Relaxed structures from a DFT study of CNH2 adsorbed on N-terminated ε-TaN(10-11)

They can include metastable forms and reference structures, such as a clean host or a free molecule. Learned potentials proposed many of the starting structures, and made any amorphous part.

A slab (CH2N49Ta48), relaxed in rev-vdW-DF2 with the first 56 atoms held:
100
Lattice="10.7408 0 0 0 10.4199 0 0 0 25" pbc="T T F"
N 3.712 1.023 6
N 9.083 3.628 6
N 3.712 6.233 6
N 9.083 8.838 6
Ta 5.541 0 6.553
Ta 0.17 2.605 6.553
Ta 5.541 5.21 6.553
Ta 0.17 7.815 6.553
Ta 2.224 0 6.961
N 7.594 0.559 6.961
Ta 7.594 2.605 6.961
N 2.224 3.164 6.961
Ta 2.224 5.21 6.961
N 7.594 5.769 6.961
Ta 7.594 7.815 6.961
N 2.224 8.374 6.961
Ta 9.648 0 7.369
Ta 4.277 2.605 7.369
Ta 9.648 5.21 7.369
Ta 4.277 7.815 7.369
N 0.735 1.023 7.922
N 6.106 3.628 7.922
N 0.735 6.233 7.922
N 6.106 8.838 7.922
N 5.292 1.023 8.447
N 10.662 3.628 8.447
N 5.292 6.233 8.447
N 10.662 8.838 8.447
Ta 7.12 0 9
Ta 1.75 2.605 9
Ta 7.12 5.21 9
Ta 1.75 7.815 9
Ta 3.803 0 9.408
N 9.174 0.559 9.408
Ta 9.174 2.605 9.408
N 3.803 3.164 9.408
Ta 3.803 5.21 9.408
N 9.174 5.769 9.408
Ta 9.174 7.815 9.408
N 3.803 8.374 9.408
Ta 0.486 0 9.816
Ta 5.857 2.605 9.816
Ta 0.486 5.21 9.816
Ta 5.857 7.815 9.816
N 2.315 1.023 10.369
N 7.685 3.628 10.369
N 2.315 6.233 10.369
N 7.685 8.838 10.369
N 6.872 1.023 10.894
N 1.501 3.628 10.894
N 6.872 6.233 10.894
N 1.501 8.838 10.894
Ta 8.7 0 11.447
Ta 3.33 2.605 11.447
Ta 8.7 5.21 11.447
Ta 3.33 7.815 11.447
Ta 0.016 2.6 11.848
N 0.011 0.558 11.856
N 5.38 3.147 11.863
Ta 5.394 5.192 11.856
N 0.014 5.772 11.863
Ta 0.01 7.811 11.851
N 5.379 8.364 11.87
Ta 5.383 10.408 11.858
Ta 2.07 0.016 12.254
Ta 7.436 2.601 12.262
Ta 2.072 5.211 12.275
Ta 7.427 7.812 12.278
N 3.888 1.028 12.798
N 9.272 3.632 12.796
N 3.919 6.23 12.813
N 9.276 8.841 12.806
N 3.044 8.836 13.243
N 8.415 1.006 13.329
N 3.053 3.604 13.336
N 8.418 6.21 13.341
Ta 10.354 0.018 13.942
Ta 4.981 2.584 13.935
Ta 10.355 5.254 13.938
Ta 4.931 7.796 13.96
Ta 6.862 -0.001 14.263
N 1.617 0.615 14.314
Ta 1.472 2.623 14.262
N 7.001 3.172 14.319
Ta 6.874 5.187 14.261
N 6.974 8.401 14.333
N 1.666 5.802 14.352
Ta 1.594 7.847 14.385
Ta 9.093 2.638 14.589
Ta 3.728 5.188 14.614
Ta 9.126 7.853 14.604
Ta 3.617 10.367 14.681
N 5.365 0.919 15.148
N 10.732 3.593 15.163
N 5.386 6.136 15.16
N 0.019 8.811 15.185
C 3.365 8.47 15.58
N 3.463 9.316 16.738
H 4.316 9.275 17.307
H 2.627 9.388 17.323

A slab (CH2N49Ta48), relaxed in rev-vdW-DF2 with the first 56 atoms held:
100
Lattice="10.7408 0 0 0 10.4199 0 0 0 25" pbc="T T F"
N 3.712 1.023 6
N 9.083 3.628 6
N 3.712 6.233 6
N 9.083 8.838 6
Ta 5.541 0 6.553
Ta 0.17 2.605 6.553
Ta 5.541 5.21 6.553
Ta 0.17 7.815 6.553
Ta 2.224 0 6.961
N 7.594 0.559 6.961
Ta 7.594 2.605 6.961
N 2.224 3.164 6.961
Ta 2.224 5.21 6.961
N 7.594 5.769 6.961
Ta 7.594 7.815 6.961
N 2.224 8.374 6.961
Ta 9.648 0 7.369
Ta 4.277 2.605 7.369
Ta 9.648 5.21 7.369
Ta 4.277 7.815 7.369
N 0.735 1.023 7.922
N 6.106 3.628 7.922
N 0.735 6.233 7.922
N 6.106 8.838 7.922
N 5.292 1.023 8.447
N 10.662 3.628 8.447
N 5.292 6.233 8.447
N 10.662 8.838 8.447
Ta 7.12 0 9
Ta 1.75 2.605 9
Ta 7.12 5.21 9
Ta 1.75 7.815 9
Ta 3.803 0 9.408
N 9.174 0.559 9.408
Ta 9.174 2.605 9.408
N 3.803 3.164 9.408
Ta 3.803 5.21 9.408
N 9.174 5.769 9.408
Ta 9.174 7.815 9.408
N 3.803 8.374 9.408
Ta 0.486 0 9.816
Ta 5.857 2.605 9.816
Ta 0.486 5.21 9.816
Ta 5.857 7.815 9.816
N 2.315 1.023 10.369
N 7.685 3.628 10.369
N 2.315 6.233 10.369
N 7.685 8.838 10.369
N 6.872 1.023 10.894
N 1.501 3.628 10.894
N 6.872 6.233 10.894
N 1.501 8.838 10.894
Ta 8.7 0 11.447
Ta 3.33 2.605 11.447
Ta 8.7 5.21 11.447
Ta 3.33 7.815 11.447
Ta 0.002 2.597 11.825
Ta 5.398 10.396 11.844
N 0.013 0.556 11.855
N 5.382 3.157 11.854
Ta 5.387 5.197 11.863
N 0.007 5.766 11.856
Ta 0.02 7.808 11.854
N 5.377 8.358 11.862
Ta 7.437 2.605 12.266
Ta 2.058 5.223 12.261
Ta 7.434 7.803 12.262
Ta 2.074 10.413 12.277
N 3.932 1.018 12.817
N 9.278 3.627 12.793
N 3.89 6.231 12.816
N 9.268 8.836 12.795
N 8.419 1.007 13.325
N 3.047 3.638 13.281
N 8.416 6.21 13.326
N 3.063 8.838 13.387
Ta 10.333 0.031 13.928
Ta 10.349 5.229 13.937
Ta 4.967 7.796 13.947
Ta 4.984 2.586 13.965
Ta 6.904 10.363 14.235
N 1.597 0.593 14.31
Ta 1.532 2.614 14.306
N 7.009 3.201 14.324
Ta 6.872 5.209 14.262
N 1.623 5.806 14.326
Ta 1.492 7.823 14.275
N 6.992 8.34 14.329
Ta 9.117 2.644 14.6
Ta 3.686 5.163 14.609
Ta 9.096 7.84 14.594
Ta 3.679 0.107 14.68
N 5.494 0.928 15.117
N 10.739 3.594 15.172
N 5.347 6.123 15.167
N 10.735 8.802 15.158
C 3.365 2.509 15.486
N 3.37 1.484 16.528
H 2.522 1.433 17.1
H 4.21 1.461 17.115
